Relaxed structures: P6/mmm TaB2(10-11) on P-6m2 WC(10-10)

5 cells of TaB2(10-11) on 8 of WC(10-10), with [1-10-1] along [1-216]; the film is strained by +1.6% and −1.1% in the plane and +0.0% along its normal. The learned potential PET-MAD placed the film on the substrate, for up to three pairs of terminations. DFT then relaxed up to 6 Å on each side of the interface, with the rest of the substrate held and the rest of the film rigid, and the same atoms of each slab alone.

The interface (60 B, 40 C, 30 Ta and 40 W atoms), relaxed in r2SCAN+rVV10:
170
Lattice="5.6658 2.9049 0 -5.6658 8.7147 0 0 0 38.4" pbc="T T F"
W -0.002 2.905 7.508
W 2.83 2.905 7.508
W 5.663 2.905 7.508
W -2.835 5.809 7.508
W -0.002 5.809 7.508
W 2.831 5.809 7.508
W -2.835 8.714 7.508
W -0.002 8.714 7.508
C 1.413 1.452 8.235
C -1.42 4.357 8.235
C 1.413 4.357 8.235
C 4.246 4.357 8.235
C -4.253 7.262 8.235
C -1.42 7.262 8.235
C 1.413 7.262 8.235
C -1.42 10.167 8.235
W -0.002 1.452 9.939
W 2.831 1.452 9.939
W -0.001 4.357 9.939
W 2.831 4.357 9.939
W -2.834 7.262 9.939
W -0.001 7.262 9.939
W 2.831 7.262 9.939
W -0.001 10.167 9.939
C -1.421 2.905 10.796
C 1.411 2.905 10.796
C 4.244 2.905 10.796
C -1.421 5.81 10.796
C 1.411 5.81 10.796
C -4.254 8.715 10.796
C -1.422 8.715 10.796
C 1.411 8.715 10.796
W 0 0 12.47
W 0 2.905 12.47
W 2.833 2.905 12.47
W -2.833 5.81 12.47
W 0 5.81 12.47
W 2.833 5.81 12.47
W -2.833 8.715 12.47
W 0 8.715 12.47
C 1.416 1.452 13.308
C -1.416 4.357 13.308
C 1.416 4.357 13.308
C 4.249 4.357 13.308
C -4.249 7.262 13.308
C -1.416 7.262 13.308
C 1.416 7.262 13.308
C -1.416 10.167 13.308
W 0 1.46 14.979
W 2.832 1.458 14.977
W -2.834 4.361 14.985
W -0.001 4.364 14.99
W 2.832 4.362 14.989
W -2.836 7.262 14.977
W -0.004 7.259 14.987
W -0.005 10.17 14.973
C -1.411 2.907 15.821
C 1.424 2.921 15.83
C 4.249 2.917 15.823
C -1.423 5.82 15.835
C 1.41 5.816 15.845
C -4.255 8.718 15.792
C -1.428 8.717 15.813
C 1.408 8.713 15.809
W -5.646 8.713 17.448
W 0.002 2.923 17.477
W 2.844 2.909 17.521
W -2.86 5.803 17.465
W -0.01 5.816 17.55
W 2.848 5.831 17.485
W -2.854 8.724 17.479
W -0.025 8.722 17.472
C 1.442 1.451 18.155
C -1.437 4.341 18.165
C -4.32 7.234 18.155
C -1.4 10.198 18.221
C 1.461 4.399 18.346
C -1.489 7.306 18.346
C 1.397 7.301 18.299
C 4.302 4.405 18.352
B -2.481 7.758 19.706
B -0.482 1.846 19.773
B 0.777 4.839 19.768
B 1.896 7.663 19.789
B -1.504 10.578 19.771
Ta 1.83 1.096 20.242
Ta 2.935 4.055 20.219
Ta -0.37 6.969 20.241
Ta -1.563 4.001 20.272
Ta 0.742 9.836 20.255
B 5.231 3.146 20.5
B 0.63 3.169 20.51
B -2.72 6.085 20.473
B 1.841 6.095 20.611
B -1.562 9.017 20.623
B 1.732 2.785 21.908
B -1.646 5.696 21.894
B -5.043 8.602 21.919
B 2.885 5.699 21.96
B -0.501 8.614 21.965
Ta -0.541 1.973 22.27
Ta 0.593 4.872 22.304
Ta -2.789 7.783 22.287
Ta 1.738 7.801 22.297
Ta -1.68 10.687 22.299
B 1.698 1.156 22.644
B 2.838 4.051 22.62
B -0.556 6.963 22.633
B -1.693 4.066 22.663
B 0.579 9.879 22.66
B -0.634 3.661 24.016
B 3.903 3.666 24.006
B -4.027 6.573 24.018
B 0.51 6.565 24.007
B -2.892 9.473 24.005
Ta 1.626 2.85 24.367
Ta -1.778 5.763 24.373
Ta 2.739 5.758 24.38
Ta -5.199 8.669 24.376
Ta -0.644 8.661 24.379
B -0.66 2.025 24.706
B 3.872 2.025 24.706
B 0.473 4.93 24.706
B -2.927 7.835 24.706
B 1.606 7.835 24.706
B 0.381 1.643 26.09
B 1.514 4.547 26.09
B -1.886 7.452 26.09
B 2.647 7.452 26.09
B -0.752 10.357 26.09
Ta -0.772 3.728 26.434
Ta 3.761 3.728 26.434
Ta -4.171 6.633 26.434
Ta 0.361 6.633 26.434
Ta -3.038 9.537 26.434
B 1.474 2.906 26.779
B -1.925 5.811 26.779
B 2.608 5.811 26.779
B -5.324 8.716 26.779
B -0.792 8.716 26.779
B 2.547 2.517 28.168
B -0.852 5.422 28.168
B 3.68 5.422 28.168
B -4.252 8.327 28.168
B 0.281 8.327 28.168
Ta 0.264 1.695 28.489
Ta 1.398 4.6 28.489
Ta -2.002 7.505 28.489
Ta 2.531 7.505 28.489
Ta -0.869 10.41 28.489
B -0.864 3.77 28.843
B 3.668 3.77 28.843
B -4.264 6.675 28.843
B 0.269 6.675 28.843
B -3.131 9.579 28.843
Ta 2.441 2.565 30.475
Ta -0.959 5.47 30.475
Ta 3.574 5.47 30.475
Ta -4.358 8.375 30.475
Ta 0.174 8.375 30.475
B 0.161 3.393 30.63
B 4.694 3.393 30.63
B -3.238 6.298 30.63
B 1.294 6.298 30.63
B -2.105 9.203 30.63
B 0.203 1.714 30.887
B 1.336 4.619 30.887
B -2.063 7.523 30.887
B 2.469 7.524 30.887
B -0.93 10.428 30.887

The strained slab of P6/mmm TaB2(10-11) alone (60 B and 30 Ta atoms), relaxed in r2SCAN+rVV10:
90
Lattice="5.6658 2.9049 0 -5.6658 8.7147 0 0 0 24" pbc="T T F"
B -0.527 2.029 6.492
B 0.606 4.934 6.492
B -2.793 7.839 6.492
B 1.739 7.838 6.492
B -1.66 10.744 6.492
B 0.622 3.264 6.757
B 5.154 3.264 6.758
B -2.778 6.169 6.757
B 1.755 6.169 6.758
B -1.644 9.074 6.758
Ta 1.746 1.184 6.919
Ta -1.654 4.089 6.919
Ta 2.879 4.088 6.919
Ta -0.521 6.993 6.919
Ta 0.613 9.898 6.919
B 1.666 2.877 8.547
B -1.734 5.782 8.547
B 2.799 5.782 8.547
B -5.133 8.687 8.547
B -0.601 8.687 8.547
Ta -0.601 2.053 8.912
Ta 3.932 2.053 8.912
Ta 0.533 4.958 8.912
Ta -2.867 7.863 8.912
Ta 1.666 7.863 8.912
B 1.656 1.228 9.219
B -1.743 4.132 9.219
B 2.789 4.133 9.219
B -0.61 7.037 9.219
B 0.523 9.942 9.219
B -0.671 3.733 10.614
B 3.862 3.733 10.614
B -4.07 6.638 10.614
B 0.462 6.638 10.614
B -2.937 9.543 10.614
Ta 1.583 2.914 10.97
Ta -1.816 5.819 10.97
Ta 2.717 5.819 10.97
Ta -5.215 8.724 10.97
Ta -0.683 8.724 10.97
B -0.703 2.089 11.309
B 3.83 2.089 11.309
B 0.43 4.994 11.309
B -2.969 7.899 11.309
B 1.563 7.899 11.309
B 0.338 1.706 12.692
B 1.471 4.611 12.692
B -1.928 7.516 12.692
B 2.604 7.516 12.692
B -0.795 10.421 12.692
Ta -0.815 3.791 13.036
Ta 3.718 3.791 13.036
Ta -4.214 6.696 13.036
Ta 0.319 6.696 13.036
Ta -3.081 9.601 13.036
B 1.432 2.97 13.381
B -1.968 5.874 13.381
B 2.565 5.875 13.381
B -5.367 8.779 13.381
B -0.834 8.779 13.381
B 2.504 2.58 14.77
B -0.895 5.485 14.77
B 3.638 5.485 14.77
B -4.295 8.39 14.77
B 0.238 8.39 14.77
Ta 0.222 1.758 15.092
Ta 1.355 4.663 15.092
Ta -2.044 7.568 15.092
Ta 2.488 7.568 15.092
Ta -0.911 10.473 15.092
B -0.907 3.833 15.445
B 3.626 3.833 15.445
B -4.306 6.738 15.445
B 0.226 6.738 15.445
B -3.173 9.643 15.445
Ta 2.398 2.628 17.077
Ta -1.001 5.533 17.077
Ta 3.531 5.533 17.077
Ta -4.401 8.438 17.077
Ta 0.132 8.438 17.077
B 0.119 3.456 17.232
B 4.651 3.456 17.232
B -3.281 6.361 17.232
B 1.252 6.361 17.232
B -2.148 9.266 17.232
B 0.16 1.777 17.489
B 1.293 4.682 17.489
B -2.106 7.587 17.489
B 2.427 7.587 17.489
B -0.973 10.492 17.489
